Relaxed crystal structures

Hg2Cd3SeS4 (I-4m2), relaxed in HSEsol:
{"group": "I-4m2", "cell": {"a": 4.161, "c": 29.366}, "sites": [["Hg", "4e", 0, 0, 0.1955], ["Cd", "2a", 0, 0, 0], ["Cd", "4e", 0, 0, 0.4026], ["Se", "2c", 0, 0.5, 0.25], ["S", "4f", 0, 0.5, 0.0487], ["S", "4f", 0, 0.5, 0.646]]}
